Relaxed structures: amorphous As50Sb7Te43

A learned potential made each cell by melting and quenching, and DFT then relaxed it at 0 K.

A cell of the glass, with its volume free (As49Sb7Te42), relaxed in r2SCAN+rVV10:
98
Lattice="14.5034 0 0 0 14.5034 0 0 0 14.5034" pbc="T T T"
Te 4.638 12.899 0.09
Te 6.908 6.597 0.228
Te 8.395 3.014 0.279
As 4.626 8.026 0.285
Te 4.299 3.714 0.477
As 0.312 11.68 0.522
As 6.122 0.573 0.623
As 10.449 5.599 0.83
Te 0.743 2.477 1.09
As 10.355 1.746 1.422
As 0.535 9.34 1.355
As 12.584 6.817 1.622
As 1.681 6.269 1.756
As 7.473 13.715 2.129
As 2.471 4.008 2.369
As 11.077 3.931 2.498
Te 12.844 14.289 2.465
Sb 9.621 10.449 2.824
As 0.359 12.672 2.797
As 2.474 9.673 2.937
As 13.364 4.863 2.96
Te 7.213 3.532 3.057
As 3.453 7.334 3.094
Te 3.732 0.73 3.235
Sb 9.024 6.832 3.364
Sb 8.813 1.05 3.629
Te 6.928 10.07 3.588
As 5.457 13.372 3.661
As 13.629 11.143 4.303
Te 10.939 8.554 4.498
Te 10.191 12.661 4.548
As 10.011 4.659 4.654
As 0.759 9.263 4.664
Te 6.733 7.373 4.97
Te 12.772 0.811 5.062
Te 0.693 2.064 5.163
Sb 2.135 13.94 5.258
Te 12.436 5.446 5.408
Te 3.933 11.509 5.439
Te 2.565 6.584 5.476
Te 6.588 0.024 5.737
As 3.782 4.252 5.786
Te 6.412 4.483 5.872
Sb 7.929 12.012 6.156
As 0.027 12.3 6.32
As 1.754 10.532 6.584
Te 9.21 2.079 7.059
As 13.051 8.469 7.613
Te 3.015 0.431 7.766
Te 9.859 5.852 7.841
Te 6.707 9.036 8.036
Te 12.228 10.979 7.959
As 9.871 9.711 8.141
Te 3.231 4.286 8.376
Te 9.352 13.277 8.372
As 6.987 1.956 8.463
As 11.011 3.503 8.483
As 4.34 7.988 8.623
As 6.078 12.679 8.679
Te 12.683 0.109 9.004
As 5.291 5.727 9.116
As 11.167 7.791 9.131
Te 13.838 5.045 9.233
Te 0.573 8.695 9.308
Te 3.524 12.737 9.342
As 0.355 1.215 9.908
As 7.722 3.774 9.974
As 7.219 14.483 10.003
As 6.747 10.718 10.075
As 9.216 11.13 10.091
Te 9.985 2.718 10.802
Te 3.681 9.142 10.895
As 0.329 6.716 10.977
Te 4.913 1.216 11.134
Te 0.523 11.896 11.211
Sb 13.687 3.109 11.357
Sb 11.349 13.721 11.408
As 4.882 5.424 11.552
As 12.537 11.265 11.655
Te 10.979 5.996 11.768
As 6.271 3.36 11.933
Te 1.9 3.749 11.865
As 0.86 14.396 11.974
As 6.943 6.803 12.106
As 12.987 7.579 12.464
Te 9.546 9.135 12.554
As 6.231 12.595 12.551
As 5.643 8.861 12.672
As 7.592 0.147 13.139
Te 13.149 0.387 13.278
Te 1.695 8.82 13.565
As 2.608 2.034 13.72
As 11.795 4.338 13.652
Te 7.918 10.888 13.909
As 2.853 6.444 14.047
As 13.738 5.872 14.12
Te 12.388 10.935 14.305
Te 9.58 13.307 14.318

A cell of the glass, with its volume free (As51Sb7Te44), relaxed in r2SCAN+rVV10:
102
Lattice="14.7101 0 0 0 14.7101 0 0 0 14.7101" pbc="T T T"
Sb 3.85 13.722 0.365
As 10.352 0.274 0.629
Te 12.129 4.446 0.642
Te 3.03 2.033 0.718
Te 1.711 4.53 0.655
Te 2.373 8.502 0.677
As 10.554 11.003 0.871
Te 5.663 5.612 1.241
Te 5.399 11.461 1.197
Te 1.086 12.553 1.285
As 12.387 13.72 1.362
As 9.852 8.668 1.45
Te 13.651 1.339 1.574
As 8.274 5.755 1.752
Sb 0.045 9.622 1.806
Te 6.106 2.295 1.881
As 8.359 13.894 2.034
Te 13.189 7.224 2.418
Te 7.461 9.192 2.489
Te 8.659 3.275 2.579
As 9.666 12.04 2.953
Sb 3.48 7.919 3.239
Te 1.943 5.262 3.275
Te 4.5 10.815 3.707
As 11.549 13.505 3.669
Te 10.762 8.573 3.958
Te 0.769 13.088 4.048
Te 3.896 14.691 4.1
As 3.421 2.672 4.25
Te 8.49 0.376 4.413
Te 12.428 3.7 4.434
Te 13.151 11.559 4.407
As 0.917 2.489 4.573
As 6.723 5.645 4.812
Te 1.427 9.047 4.894
As 8.424 9.673 4.855
Sb 14.371 6.818 5.018
As 6.184 13.999 5.201
Sb 12.435 1.216 5.946
As 10.783 5.072 5.983
As 0.379 0.645 6.224
Te 4.48 5.928 6.215
As 7.155 3.705 6.319
Te 7.439 7.717 6.363
As 1.055 4.013 6.558
As 3.51 3.448 6.661
As 9.541 3.113 6.811
Te 12.496 8.089 6.863
As 5.661 11.543 6.927
As 5.33 0.728 7.029
Te 11.487 12.703 7.498
As 7.917 12.372 7.632
As 12.391 5.354 7.858
Sb 13.74 11.087 8.007
As 0.522 2.201 8.209
As 4.507 13.366 8.201
As 7.175 5.09 8.358
Te 12.573 2.446 8.518
As 7.141 0.94 8.743
Te 8.533 10.111 8.732
Te 2.608 10.517 8.798
Te 5.445 9.957 9.071
As 9.145 3.792 9.156
As 2.742 6.473 9.196
As 1.124 8.419 9.347
As 10.591 5.795 9.547
Te 0.309 13.252 9.483
As 6.616 13.37 9.565
As 5.288 4.285 9.685
Te 3.238 1.359 10.044
As 11.12 12.665 10.146
As 1.086 4.895 10.176
Te 12.358 10.257 10.424
As 5.757 1.989 10.499
As 12.931 14.317 10.678
Te 7.579 7.223 10.918
As 3.854 7.696 11.061
Te 9.358 0.256 11.458
Te 11.659 4.467 11.588
As 2.441 3.332 11.653
As 6.323 5.085 11.788
As 1.641 8.499 11.788
Te 0.116 2.137 12.033
Te 8.201 10.729 12.094
Te 0.165 6.365 12.166
Sb 14.503 11.217 12.264
Te 5.478 11.039 12.508
Te 2.426 13.036 12.697
As 4.324 6.085 12.833
Te 8.852 2.651 12.873
As 13.268 13.536 13.028
Te 6.011 13.948 13.044
As 10.263 13.411 13.386
As 7.967 7.674 13.473
As 10.997 6.056 13.606
As 0.636 0.068 13.713
Te 6.132 2.186 13.775
As 8.628 5.358 14.044
Te 13.329 9.283 14.047
As 12.103 2.082 14.305
As 5.569 7.698 14.273
As 8.52 11.978 14.426

A cell of the glass, with its volume free (As49Sb7Te42), relaxed in r2SCAN+rVV10:
98
Lattice="14.5087 0 0 0 14.5087 0 0 0 14.5087" pbc="T T T"
As 2.103 9.071 0.259
Te 7.049 13.635 0.341
Te 9.431 10.215 0.594
As 12.35 13.059 0.62
Te 10.031 4.59 0.726
As 0.344 12.695 0.711
As 0.642 0.617 1.207
As 12.65 0.961 1.21
As 4.21 3.755 1.335
As 12.55 4.398 1.554
As 1.735 7.042 1.728
Te 12.535 7.041 1.65
Sb 6.811 9.57 1.693
As 7.562 2.797 1.821
Te 8.923 0.541 1.901
As 5.708 5.542 2.297
As 4.087 12.453 2.378
Te 1.857 3.93 2.489
As 9.592 11.826 2.677
Te 5.172 1.823 2.812
Te 4.103 7.533 2.85
As 2.554 10.573 2.916
As 11.88 12.635 3.014
As 13.22 10.564 3.136
As 0.618 12.129 3.128
As 6.23 11.677 3.304
As 9.056 5.753 3.451
Te 0.537 7.739 4.037
As 7.968 3.608 4.121
Te 9.411 9.581 4.116
Te 14.129 1.662 4.446
Te 10.284 2.38 4.566
As 11.149 4.879 4.557
Sb 2.421 2.281 4.708
Te 3.524 13.403 4.912
As 5.467 10.023 4.975
As 3.126 10.806 5.346
Te 8.215 6.893 5.795
Te 13.124 10.395 5.767
Sb 2.598 7.468 5.952
Te 7.047 0.624 6.139
As 14.114 4.909 6.101
Te 8.999 11.253 6.332
As 14.022 12.815 6.278
Te 2.17 4.561 6.618
As 13.213 2.674 6.664
As 10.187 5.417 6.798
As 11.771 7.306 6.926
Te 11.789 13.961 7.053
Sb 6.321 11.111 7.247
Te 4.783 1.698 7.325
As 5.863 4.127 7.401
As 8.82 1.546 7.889
Te 0.543 1.513 8.21
As 13.522 6.054 8.237
Te 5.836 8.53 8.235
Te 3.086 13.351 8.198
Te 0.983 7.807 8.289
Te 0.891 11.747 8.291
Te 10.269 8.302 8.85
As 7.773 3.625 8.927
As 4.284 5.218 9.03
Sb 10.383 12.377 8.952
As 11.994 10.214 9.244
Te 11.704 2.987 9.546
As 7.845 0.127 9.721
Te 4.092 10.129 10.17
As 6.399 2.053 10.314
Te 3.271 3.164 10.418
As 14.066 2.181 10.556
Te 6.23 6.097 10.7
As 0.932 4.258 11.104
Te 11.712 13.712 11.113
Te 7.795 11.578 11.334
Te 4.043 14.152 11.375
Te 10.369 4.259 11.573
As 9.421 0.339 11.684
Te 12.07 7.475 11.749
As 11.961 10.13 11.736
Te 0.541 12.538 11.732
As 14.445 9.966 11.781
Te 8.354 8.984 11.915
As 3.036 11.888 12.181
Sb 5.237 8.619 12.346
Te 6.886 2.584 12.825
Sb 4.969 4.685 12.863
Te 2.612 7.23 12.94
As 9.047 12.884 13.26
As 1.203 1.172 13.379
As 12.446 1.829 13.437
As 10.022 2.395 13.453
As 1.197 3.681 13.535
As 13.26 4.151 13.673
As 13.711 7.245 13.788
Te 3.687 0.646 13.977
As 14.231 9.617 14.228
Te 5.145 10.835 14.251
Te 6.75 6.315 14.493

A cell of the glass, with its volume free (As51Sb7Te44), relaxed in r2SCAN+rVV10:
102
Lattice="14.6512 0 0 0 14.6512 0 0 0 14.6512" pbc="T T T"
Te 3.656 7.734 0.158
Te 9.091 13.046 0.175
Te 12.746 10.976 0.39
As 9.232 7.293 0.587
Sb 5.549 13.068 0.783
Te 0.159 7.606 1.032
Te 8.657 1.723 1.108
Sb 11.291 2.788 1.229
As 2.897 12.926 1.271
Sb 12.021 13.451 1.809
As 3.3 4.031 1.864
As 5.718 3.571 2.047
As 12.482 7.156 2.095
Te 14.573 0.14 2.34
As 8.839 5.508 2.308
As 10.197 8.945 2.287
Te 7.937 10.428 2.266
As 3.529 6.443 2.428
As 6.405 5.871 2.605
As 3.327 11.144 2.957
As 5.802 14.424 3.164
As 1.233 7.023 3.288
As 12.66 5.076 3.413
As 0.424 4.636 3.475
Te 11.373 1.342 3.755
As 8.669 1.524 3.755
As 1.012 11.099 3.814
As 8.112 13.715 3.753
Te 2.682 1.72 3.929
Te 9.602 7.185 4.216
Te 11.697 11.83 4.251
As 4.366 12.86 4.44
As 5.115 2.375 4.627
As 0.395 13.379 4.594
Te 4.717 8.361 4.847
As 13.372 8.357 5.05
As 6.259 6.235 5.073
Te 4.164 4.693 5.46
As 2.551 14.252 5.508
As 12.735 6.044 5.719
Sb 6.879 9.822 5.937
As 0.318 4.871 5.973
As 1.846 10.516 6.113
Te 11.192 9.41 6.225
Te 11.321 13.92 6.225
Te 14.126 2.383 6.336
Te 7.727 13.536 6.373
Te 10.384 3.693 6.488
As 0.712 8.329 6.546
As 5.501 12.089 6.533
As 4.753 1.125 7.293
Te 0.388 12.167 7.495
Te 8.851 5.7 7.609
As 6.829 2.384 7.755
As 3.176 2.976 8.001
Sb 11.119 7.372 8.309
Te 10.347 1.709 8.419
Te 6.675 8.606 8.538
Te 0.864 1.917 8.702
Te 11.626 12.499 8.652
Te 3.059 6.277 8.768
Te 14.257 8.919 8.863
Te 9.241 11.159 9.063
Sb 0.186 6.076 9.165
As 2.851 9.755 9.284
As 7.243 0.694 9.526
As 6.122 3.999 9.583
As 5.205 10.563 9.631
As 4.778 0.455 9.764
Te 2.441 12.283 9.975
Te 11.936 4.987 10.053
Te 12.403 1.031 10.259
As 4.109 2.762 10.316
As 9.871 8.403 10.582
Te 7.7 2.657 11.206
Te 7.919 12.184 11.298
Te 14.175 12.071 11.37
Te 9.565 5.928 11.579
Sb 3.046 6.392 11.608
As 2.503 9.022 11.63
Te 12.183 8.936 11.745
As 0.335 6.094 11.819
Te 6.575 6.686 11.845
As 12.472 3.154 11.891
As 0.3 3.579 11.928
As 4.814 9.906 11.997
Te 1.742 0.37 12.275
As 3.916 12.197 12.38
As 11.802 11.401 12.598
Te 10.166 14.515 12.645
As 9.063 10.812 13.251
As 0.456 13.085 13.595
Te 5.496 0.698 13.784
Te 6.21 4.26 14.043
As 2.255 11.418 14.038
Te 12.424 0.812 14.074
As 2.957 3.76 14.086
As 2.998 1.259 14.429
As 6.202 6.864 14.449
Te 6.778 9.915 14.415
Te 11.501 6.176 14.472
Te 0.32 3.541 14.555

A cell of the glass, with its volume free (As49Sb7Te42), relaxed in r2SCAN+rVV10:
98
Lattice="14.5892 0 0 0 14.5892 0 0 0 14.5892" pbc="T T T"
As 14.126 2.878 0.012
Te 1.43 4.71 0.217
As 3.117 11.289 0.323
Te 3.84 7.355 0.686
Te 13.836 10.37 0.77
As 0.928 12.368 0.893
Te 3.965 2.722 1.441
As 6.308 13.546 1.534
As 10.51 11.827 1.787
As 2.177 0.862 1.878
Te 10.346 2.555 1.98
As 12.824 7.547 2.304
Sb 13.108 14.359 2.49
Sb 14.572 2.28 2.641
Sb 5.117 5.904 2.64
As 10.906 6.008 2.555
Te 9.725 9.526 2.758
Te 5.883 1.199 2.857
As 0.204 6.196 2.952
As 9.127 13.504 3.021
Te 1.8 8.344 3.334
As 7.219 10.082 3.453
As 10.842 0.609 3.669
As 11.616 3.988 3.812
As 1.388 12.38 4.284
Te 6.394 7.817 4.456
As 9.983 7.038 4.62
As 13.57 12.73 4.6
As 7.504 3.855 4.779
Te 3.192 5.787 4.768
Te 12.78 9.446 4.814
Te 2.356 0.183 4.936
Te 5.208 12.523 5.164
Te 13.949 5.707 5.44
As 9.732 4.713 5.462
As 3.898 10.242 5.508
Te 9.447 12.568 5.454
Te 4.148 3.286 5.668
As 0.639 8.842 5.697
Te 8.248 1.505 5.802
As 7.348 11.021 5.774
As 11.918 7.362 6.192
As 1.679 11.045 6.385
Te 12.561 2.737 6.804
As 6.209 4.41 6.836
As 13.691 13.469 6.966
Sb 0.844 0.935 7.225
Te 9.614 9.172 7.24
Te 11.509 0.286 7.402
As 5.451 0.773 7.46
Te 5.127 9.313 7.673
Sb 7.861 6.95 7.876
As 7.146 2.452 8.075
Te 9.86 4.93 8.174
Sb 11.41 11.097 8.42
As 7.111 13.682 8.353
Te 13.743 9.686 8.735
Te 2.184 13.473 8.656
As 0.137 5.224 8.812
As 2.176 3.918 9.187
Te 2.125 7.961 9.379
As 4.068 0.449 9.519
As 3.728 5.865 9.452
As 4.024 10.924 9.473
Sb 12.765 3.589 9.706
As 5.427 13.021 10.048
Te 7.817 10.577 10.127
As 12.687 7.632 10.317
Te 14.239 1.303 10.47
As 6.658 4.517 10.53
Te 7.138 7.145 10.591
Te 7.764 0.122 10.779
Te 12.3 13.902 10.822
Te 9.965 1.895 10.879
As 0.273 6.619 10.851
Te 10.401 10.957 11.092
As 9.034 4.371 11.164
As 4.712 9.742 11.601
As 1.824 3.933 11.728
As 3.524 5.75 11.971
As 12.831 9.355 12.084
Te 3.007 1.636 12.225
Te 12.375 5.247 12.228
As 6.452 11.441 12.311
Te 2.481 10.92 12.401
As 5.43 4.335 12.693
As 0.394 13.547 13.324
As 0.082 8.483 13.621
Te 10.879 8.5 13.649
Te 12.43 13.94 13.642
Te 8.869 4.365 13.802
Te 6.727 6.16 14.105
As 1.251 1.153 14.154
As 9.333 11.913 14.178
Te 4.366 13.54 14.303
As 12.905 6.921 14.387
Te 7.402 10.105 14.387
Te 8.231 14.329 14.494

A cell of the glass, with its volume free (As51Sb7Te44), relaxed in r2SCAN+rVV10:
102
Lattice="14.7345 0 0 0 14.7345 0 0 0 14.7345" pbc="T T T"
Te 8.348 2.725 0.141
Sb 13.645 6.346 0.141
As 14.153 10.288 0.162
As 1.578 9.079 0.291
As 6.834 9.369 0.871
As 12.477 8.634 1.05
As 6.562 5.738 1.334
Sb 12.866 13.807 1.33
As 8.987 0.529 1.45
As 3.654 1.796 1.632
Te 12.499 3.3 1.793
As 10.331 5.571 1.915
As 9.504 7.948 2.021
As 7.668 11.355 2.19
As 8.273 4.243 2.349
As 10.136 10.937 2.332
Te 14.545 11.724 2.304
Te 3.966 10.786 2.395
Te 1.316 7.55 2.495
Te 14.226 1.228 2.714
As 7.131 7.716 2.708
As 3.951 8.129 2.747
Te 6.698 14.592 2.769
Sb 2.037 3.533 2.869
As 5.544 2.317 3.123
Te 13.129 8.418 3.649
Te 11.068 13.34 3.632
Te 2.009 14.189 3.673
Te 4.264 5.08 3.898
As 11.197 5.416 4.279
As 7.358 10.516 4.495
Te 10.131 1.691 4.838
As 2.106 1.763 4.932
As 4.907 10.879 4.861
Te 10.665 7.872 5.047
Te 0.548 5.295 5.231
As 4.46 8.409 5.175
As 4.522 1.515 5.265
As 13.099 12.582 5.252
Sb 7.657 0.458 5.583
Te 9.318 4.26 5.768
As 2.156 9 5.826
Te 8.5 12.473 5.857
As 13.256 0.143 6.212
Te 1.976 12.589 6.208
Te 4.498 3.848 6.475
Te 13.589 3.841 6.881
Te 11.613 11.247 6.991
As 1.368 6.993 7.121
Te 13.917 8.475 7.056
As 0.667 14.516 7.486
Te 8.041 7.31 7.564
Sb 11.958 6.678 8.01
Te 2.665 10.156 8.103
Te 6.086 10.8 8.154
Te 5.229 13.653 8.257
As 12.018 14.335 8.295
Sb 7.35 3.075 8.374
As 0.85 3.274 8.463
Te 8.79 0.631 8.565
As 10.079 8.657 8.65
Te 4.869 1.893 9.01
As 13.392 11.172 8.984
As 8.408 11.736 9.195
Te 11.853 1.981 9.447
Te 4.465 6.164 9.401
As 14.12 13.527 9.362
As 7.016 6.746 9.956
As 7.169 13.785 10.036
As 0.87 5.184 10.066
As 14.373 1.908 10.217
As 13.527 6.579 10.232
As 5.941 9.543 10.582
Te 8.167 4.406 10.731
Te 2.566 14.061 10.654
Te 11.7 11.778 10.923
As 9.443 8.359 10.994
As 12.271 4.729 11.18
As 8.125 10.473 11.341
As 2.437 1.636 11.903
As 14.464 3.801 11.859
Te 11.775 9.155 11.902
Sb 4.784 4.902 11.952
Te 2.593 10.567 12.203
Te 9.695 0.161 12.324
Te 5.253 11.499 12.25
As 1.092 12.693 12.344
As 4.706 1.271 12.803
Te 13.604 0.305 12.986
Te 0.696 7.626 13.011
Te 5.506 7.411 13.077
Te 11.341 6.062 13.266
Te 2.663 4.614 13.867
As 1.127 1.21 14.01
As 7.718 6.332 13.963
Te 11.387 1.864 14.153
As 8.459 13.682 14.267
Te 4.402 13.864 14.345
As 8.855 8.459 14.441
As 1.823 13.628 14.534
As 4.727 3.105 14.567
Te 10.433 11.902 14.65
